Relaxed structures: Im-3m K(110) on P21/c TaON(100)

4 cells of K(110) on 3 of TaON(100), with [001] along [001]; the film is strained by +0.6% and −2.5% in the plane and +0.9% along its normal. The learned potential PET-MAD placed the film on the substrate, for up to three pairs of terminations. DFT then relaxed up to 6 Å on each side of the interface, with the rest of the substrate held and the rest of the film rigid, and the same atoms of each slab alone.

The interface (K16N48O48Ta48), relaxed in r2SCAN+rVV10:
160
Lattice="0 5.1739 0 -15.094 0 0 0 0 46.08" pbc="T T F"
O -13.925 0.209 6.974
O -8.894 0.209 6.974
O -3.862 0.209 6.974
O -13.745 2.797 6.973
O -8.714 2.797 6.973
O -3.683 2.797 6.973
Ta -12.937 1.401 8.116
Ta -7.905 1.401 8.116
Ta -2.874 1.401 8.116
Ta -14.736 3.987 8.119
Ta -9.705 3.987 8.119
Ta -4.674 3.987 8.119
N -11.327 0.172 8.706
N -6.296 0.172 8.706
N -1.264 0.172 8.706
N -11.315 2.757 8.709
N -6.283 2.757 8.709
N -1.252 2.757 8.709
N -13.799 0.059 9.46
N -8.768 0.059 9.46
N -3.737 0.059 9.46
N -13.874 2.645 9.461
N -8.843 2.645 9.461
N -3.812 2.645 9.461
Ta -10.34 1.399 10.075
Ta -5.309 1.399 10.075
Ta -0.277 1.399 10.075
Ta -12.301 3.986 10.073
Ta -7.27 3.986 10.073
Ta -2.238 3.986 10.073
O -11.699 2.288 11.201
O -6.667 2.288 11.201
O -1.636 2.288 11.201
O -10.943 4.875 11.2
O -5.911 4.875 11.2
O -0.88 4.875 11.2
O -14.236 1.373 11.854
O -9.205 1.373 11.854
O -4.174 1.373 11.854
O -13.435 3.96 11.853
O -8.403 3.96 11.853
O -3.372 3.96 11.853
Ta -12.803 2.242 12.958
Ta -7.772 2.242 12.958
Ta -2.74 2.242 12.958
Ta -14.869 4.829 12.958
Ta -9.838 4.829 12.958
Ta -4.807 4.829 12.958
N -11.352 0.995 13.689
N -6.321 0.995 13.689
N -1.29 0.995 13.689
N -11.289 3.582 13.689
N -6.257 3.582 13.689
N -1.226 3.582 13.689
N -13.804 0.886 14.248
N -8.773 0.886 14.248
N -3.742 0.886 14.248
N -13.868 3.473 14.248
N -8.837 3.473 14.248
N -3.805 3.473 14.248
Ta -10.287 2.226 14.979
Ta -5.256 2.226 14.979
Ta -0.225 2.226 14.979
Ta -12.354 4.813 14.979
Ta -7.322 4.813 14.979
Ta -2.291 4.813 14.979
O -10.926 0.496 16.104
O -5.895 0.496 16.104
O -0.864 0.496 16.104
O -11.715 3.083 16.104
O -6.683 3.083 16.104
O -1.652 3.083 16.104
O -14.23 2.208 16.721
O -9.199 2.208 16.721
O -4.168 2.208 16.721
O -13.442 4.795 16.721
O -8.411 4.795 16.721
O -3.379 4.795 16.721
Ta -14.869 0.478 17.846
Ta -9.838 0.478 17.846
Ta -4.807 0.478 17.846
Ta -12.803 3.065 17.846
Ta -7.772 3.065 17.846
Ta -2.74 3.065 17.846
N -11.352 1.818 18.577
N -6.321 1.818 18.577
N -1.29 1.818 18.577
N -11.289 4.405 18.577
N -6.257 4.405 18.577
N -1.226 4.405 18.577
N -13.804 1.709 19.136
N -8.773 1.709 19.136
N -3.742 1.709 19.136
N -13.868 4.296 19.136
N -8.837 4.296 19.136
N -3.805 4.296 19.136
Ta -12.354 0.463 19.867
Ta -7.322 0.463 19.867
Ta -2.291 0.463 19.867
Ta -10.287 3.049 19.867
Ta -5.256 3.049 19.867
Ta -0.225 3.049 19.867
O -10.921 1.325 20.981
O -5.892 1.327 20.981
O -0.853 1.325 20.977
O -11.72 3.912 20.981
O -6.694 3.913 20.978
O -1.656 3.913 20.98
O -13.471 0.419 21.625
O -8.434 0.428 21.637
O -3.402 0.431 21.621
O -14.208 3.015 21.636
O -9.17 3.006 21.625
O -4.146 3.019 21.621
Ta -4.771 1.335 22.739
Ta -2.777 3.921 22.738
Ta -14.821 1.341 22.759
Ta -9.793 1.34 22.755
Ta -12.848 3.927 22.754
Ta -7.821 3.928 22.759
N -6.255 0.046 23.319
N -11.288 0.055 23.328
N -1.219 0.057 23.32
N -11.354 2.643 23.328
N -6.329 2.645 23.322
N -1.293 2.633 23.318
N -3.771 0.015 24.138
N -3.776 2.602 24.138
N -13.832 0.02 24.178
N -8.805 0.035 24.187
N -13.838 2.621 24.186
N -8.81 2.607 24.179
Ta -2.179 1.344 24.645
Ta -5.369 3.931 24.647
Ta -12.245 1.344 24.654
Ta -7.165 1.345 24.677
Ta -10.398 3.931 24.654
Ta -0.383 3.932 24.676
O -11.324 0.03 25.903
O -6.274 0.011 25.884
O -1.285 0.018 25.887
O -11.322 2.617 25.903
O -6.262 2.605 25.888
O -1.274 2.597 25.883
K -9.693 1.325 27.404
K -12.95 3.913 27.413
K -1.423 1.311 28.089
K -6.166 3.898 28.098
K -10.04 3.898 31.459
K -13.749 1.31 31.654
K -2.569 3.896 31.778
K -6.345 1.309 31.86
K -10.166 1.309 35.536
K -2.619 1.309 35.536
K -13.94 3.896 35.536
K -6.393 3.896 35.536
K -13.939 1.308 39.312
K -6.392 1.308 39.312
K -10.165 3.895 39.312
K -2.618 3.895 39.312

The strained slab of Im-3m K(110) alone (K16), relaxed in r2SCAN+rVV10:
16
Lattice="0 5.1739 0 -15.094 0 0 0 0 25.6" pbc="T T F"
K -9.887 1.292 7.184
K -2.341 1.295 7.186
K -13.662 3.888 7.17
K -6.111 3.884 7.166
K -13.98 1.301 10.92
K -6.43 1.307 10.927
K -10.195 3.895 10.941
K -2.665 3.888 10.933
K -10.199 1.307 14.658
K -2.652 1.307 14.658
K -13.972 3.894 14.658
K -6.425 3.894 14.658
K -13.971 1.306 18.434
K -6.424 1.306 18.434
K -10.198 3.893 18.434
K -2.651 3.893 18.434
